Relaxed structures from a DFT study of these cases:
- rutile TiO2 with 1 Ba for Ti and 2 interstitial H in 8 formula units; lowest arrangement found, stress-free
- anatase TiO2 with 1 Ba for Ti and 2 interstitial H in 8 formula units; lowest arrangement found, stress-free

They can include metastable forms, forms that only their symmetry keeps from distorting, and reference structures, such as a clean host or a free molecule. Many lattices were held, and may come from another functional. Learned potentials proposed many of the starting structures, and made any amorphous part.

A crystal, started in the rutile structure (1 Ba, 2 H, 16 O and 7 Ti atoms), loosely relaxed in PBEsol with the lattice free:
26
Lattice="6.0571 5.6057 -0.1193 4.7594 -4.2814 0.0026 -5.3369 -0.5851 -5.8751" pbc="T T T"
Ti -0.581 -0.574 -5.772
O -1.867 -1.88 -5.683
O 1.143 -3.248 -5.647
O 4.368 1.276 -4.895
O 1.7 4.113 -4.795
H 4.05 0.379 -4.63
Ti 2.879 2.802 -4.544
Ti 2.531 -2.031 -4.391
O -0.789 0.876 -4.433
O 0.805 -0.967 -4.308
O 1.837 1.674 -3.302
O 3.376 -1.01 -3.149
Ti 0.537 0.461 -3.125
O 1.938 -2.991 -2.862
O 3.7 3.3 -2.92
Ba 5.825 1.561 -2.717
O 4.248 -3.184 -1.608
Ti 2.732 -1.929 -1.645
O 1.242 -0.618 -1.56
Ti 2.789 2.674 -1.419
O 5.968 -0.489 -1.185
O 3.911 1.173 -1.076
H 7.973 1.586 -0.406
O 7.592 2.493 -0.388
O 8.375 -0.64 -0.135
Ti 0.53 0.38 -0.127

A crystal, started in the rutile structure (1 Ba, 2 H, 16 O and 7 Ti atoms), loosely relaxed in PBEsol with the lattice free:
26
Lattice="4.5417 4.5015 -0.0269 5.7082 -5.6569 -0.1424 -5.016 0.5043 -5.9755" pbc="T T T"
O 1.989 -3.648 -5.995
O 3.738 -1.932 -6.001
Ti 5.31 -0.703 -5.964
O -1.157 1.111 -4.894
Ti 3.358 -3.287 -4.737
O 4.474 0.15 -4.488
O 0.464 4.028 -4.539
O 0.672 -0.496 -4.394
Ba 2.59 1.745 -4.364
O 2.291 -3.951 -3.204
O 4.057 -2.259 -3.165
Ti 5.383 -0.734 -3.21
Ti -0.078 0.056 -2.756
O 2.903 3.47 -2.576
O 0.951 1.648 -2.488
H 3.19 -0.182 -1.861
O 4.086 0.217 -1.843
Ti 3.345 -3.252 -1.733
Ti 7.402 -2.785 -1.446
O 6.178 -1.439 -1.389
O 0.788 -0.805 -1.45
O 4.49 -4.522 -1.343
H 5.67 1.88 -0.801
O 6.188 1.051 -0.621
O 3.762 -1.904 -0.425
Ti 4.913 -0.55 -0.094

A crystal, started in the rutile structure (1 Ba, 2 H, 16 O and 7 Ti atoms), loosely relaxed in PBEsol with the lattice free:
26
Lattice="4.5004 4.4783 0.001 5.76 -5.7415 -0.2451 -4.9712 0.4709 -5.913" pbc="T T T"
Ti 0.209 -0.263 -5.978
O -1.217 -1.463 -5.637
O 1.472 1.048 -5.578
Ti 3.558 -3.583 -4.874
O 0.621 3.763 -4.791
H 3.435 -0.153 -4.716
O 4.398 0.031 -4.661
O -0.92 0.894 -4.659
Ti 1.888 2.543 -4.469
H 0.498 -2.024 -4.329
O 0.963 -1.158 -4.342
O 2.295 -4.285 -3.659
O 4.213 -2.377 -3.608
Ti 5.371 -0.935 -3.184
Ti -0.215 0.183 -2.876
O 1.178 1.547 -2.911
O 2.876 3.262 -2.933
Ba 2.452 -2.558 -1.831
O 4.573 -0.079 -1.791
O 4.77 -4.81 -1.672
O 0.727 -0.813 -1.647
O 6.258 -1.829 -1.517
Ti 1.794 2.666 -1.446
Ti 0.02 -0.026 -0.15
O 1.425 1.311 -0.137
O 3.104 3.04 -0.111

A crystal, started in the rutile structure (BaTi7H2O16), loosely relaxed in PBEsol with the lattice free:
{"group": "C2", "cell": {"a": 13.505, "b": 7.852, "c": 6.377, "beta": 117.81}, "sites": [["Ba", "2b", 0, 0.8304, 0.5], ["H", "4c", 0.2237, 0.0261, 0.8656], ["O", "2a", 0, 0.5593, 0], ["O", "2a", 0, 0.8708, 0], ["O", "2b", 0, 0.1372, 0.5], ["O", "2b", 0, 0.4473, 0.5], ["O", "4c", 0.1175, 0.2644, 0.3104], ["O", "4c", 0.1178, 0.2606, 0.9298], ["O", "4c", 0.1615, 0.7147, 0.4453], ["O", "4c", 0.1626, 0.7172, 0.8667], ["O", "4c", 0.2272, 0.08, 0.7306], ["O", "4c", 0.2376, 0.9338, 0.2302], ["Ti", "2a", 0, 0.3287, 0], ["Ti", "4c", 0.1154, 0.2894, 0.6151], ["Ti", "4c", 0.1295, 0.734, 0.1265], ["Ti", "4c", 0.2354, 0.1683, 0.2448]]}

A crystal, started in the rutile structure (1 Ba, 2 H, 16 O and 7 Ti atoms), loosely relaxed in PBEsol with the lattice free:
26
Lattice="5.5213 5.7496 0.246 4.4308 -4.6467 -0.007 -5.1295 -0.7155 -6.2303" pbc="T T T"
O 1.152 -3.244 -5.939
O 3.097 -1.317 -5.753
Ti 0.386 0.388 -5.793
O 1.724 1.613 -5.721
H -0.433 -3.754 -5.39
O 4.229 1.515 -4.948
O 1.223 4.027 -4.765
Ti 2.722 3.019 -4.672
O -0.967 0.732 -4.368
Ti 1.981 -2.595 -4.286
O 0.781 -0.966 -4.342
O 3.689 3.846 -3.166
Ti -0.589 -0.653 -3.113
O 1.076 -3.422 -3.016
O 2.94 -1.757 -2.9
Ba 4.404 0.266 -2.66
O 2.061 2.086 -2.618
H 1.232 1.577 -2.524
O 3.299 -4.122 -1.617
O 0.507 -1.277 -1.56
Ti 2.079 -2.585 -1.534
Ti 2.751 2.965 -0.95
O 6.084 -0.122 -0.833
O 4.305 1.877 -0.741
O 2.961 -1.45 -0.254
Ti 5.078 5.207 0.143

A crystal, started in the rutile structure (1 Ba, 2 H, 16 O and 7 Ti atoms), loosely relaxed in PBEsol with the lattice free:
26
Lattice="5.9493 5.8827 -0.2744 4.547 -4.4784 -0.0341 -5.0543 -0.5522 -5.7828" pbc="T T T"
Ti 4.932 0.362 -5.944
O 2.026 2.011 -5.934
O 3.785 -1.006 -5.687
O 4.543 1.69 -4.675
O 1.787 4.518 -4.675
Ti 3.039 3.024 -4.63
Ti 2.665 -2.106 -4.418
O -0.866 0.91 -4.178
O 1.189 -0.563 -4.046
H 1.674 0.291 -3.953
O 4.344 4.18 -3.471
Ti 5.99 1.463 -3.292
O 1.263 -3.099 -3.218
O 2.406 2.258 -3.068
Ti -0.453 -0.416 -2.844
O 3.222 -1.406 -2.722
O 6.754 0.249 -2.12
O 4.823 2.06 -1.962
Ti 3.237 3.157 -1.732
Ti 2.185 -2.285 -1.543
O 3.343 -3.931 -1.424
O 0.601 -1.103 -1.368
Ba 4.809 -0.057 -0.508
O 6.852 -1.942 -0.311
H 6.115 2.69 -0.291
O 2.975 -1.573 -0.096

A crystal, started in the rutile structure (BaTi7H2O16), relaxed in PBEsol with the lattice free:
{"group": "Cm", "cell": {"a": 9.881, "b": 11.917, "c": 6.371, "beta": 127.22}, "sites": [["Ba", "2a", 0.2907, 0, 0.441], ["H", "4b", 0.1054, 0.2243, 0.0883], ["O", "2a", 0.0669, 0.5, 0.1975], ["O", "2a", 0.1792, 0.5, 0.8085], ["O", "2a", 0.2571, 0, 0.8667], ["O", "2a", 0.4888, 0.5, 0.0928], ["O", "4b", 0.046, 0.2269, 0.1678], ["O", "4b", 0.1934, 0.2374, 0.8203], ["O", "4b", 0.3636, 0.381, 0.6738], ["O", "4b", 0.3638, 0.3831, 0.2937], ["O", "4b", 0.4005, 0.1608, 0.3159], ["O", "4b", 0.4192, 0.1626, 0.7529], ["Ti", "2a", 0.2969, 0.5, 0.4242], ["Ti", "4b", 0.3366, 0.3845, 0.9614], ["Ti", "4b", 0.393, 0.1295, 0.018], ["Ti", "4b", 0.4591, 0.2643, 0.5761]]}

A crystal, started in the rutile structure (BaTi7H2O16), relaxed in r2SCAN+rVV10 with the lattice free:
{"group": "Cm", "cell": {"a": 9.827, "b": 11.965, "c": 6.375, "beta": 127.3}, "sites": [["Ba", "2a", 0.2892, 0, 0.44], ["H", "4b", 0.1077, 0.2229, 0.0919], ["O", "2a", 0.0675, 0.5, 0.1962], ["O", "2a", 0.1764, 0.5, 0.8083], ["O", "2a", 0.2557, 0, 0.8711], ["O", "2a", 0.4868, 0.5, 0.0858], ["O", "4b", 0.0484, 0.2261, 0.1698], ["O", "4b", 0.1933, 0.2372, 0.8206], ["O", "4b", 0.3607, 0.3805, 0.6705], ["O", "4b", 0.365, 0.3831, 0.2938], ["O", "4b", 0.4023, 0.1608, 0.3176], ["O", "4b", 0.4198, 0.1623, 0.7546], ["Ti", "2a", 0.2984, 0.5, 0.424], ["Ti", "4b", 0.335, 0.3846, 0.9587], ["Ti", "4b", 0.3933, 0.1296, 0.0185], ["Ti", "4b", 0.4577, 0.264, 0.575]]}

A crystal, started in the rutile structure (BaTi7H2O16), relaxed in LDA with the lattice free:
{"group": "Cm", "cell": {"a": 9.708, "b": 11.83, "c": 6.325, "beta": 127.08}, "sites": [["Ba", "2a", 0.2904, 0, 0.4435], ["H", "4b", 0.1096, 0.2238, 0.088], ["O", "2a", 0.0662, 0.5, 0.1965], ["O", "2a", 0.1765, 0.5, 0.8113], ["O", "2a", 0.2545, 0, 0.865], ["O", "2a", 0.489, 0.5, 0.0869], ["O", "4b", 0.0477, 0.227, 0.1666], ["O", "4b", 0.1937, 0.2377, 0.8241], ["O", "4b", 0.3609, 0.3808, 0.6718], ["O", "4b", 0.3665, 0.3834, 0.2958], ["O", "4b", 0.4001, 0.161, 0.3161], ["O", "4b", 0.4176, 0.1628, 0.7522], ["Ti", "2a", 0.2982, 0.5, 0.4257], ["Ti", "4b", 0.336, 0.3842, 0.9611], ["Ti", "4b", 0.3932, 0.1293, 0.0186], ["Ti", "4b", 0.4578, 0.2645, 0.5749]]}
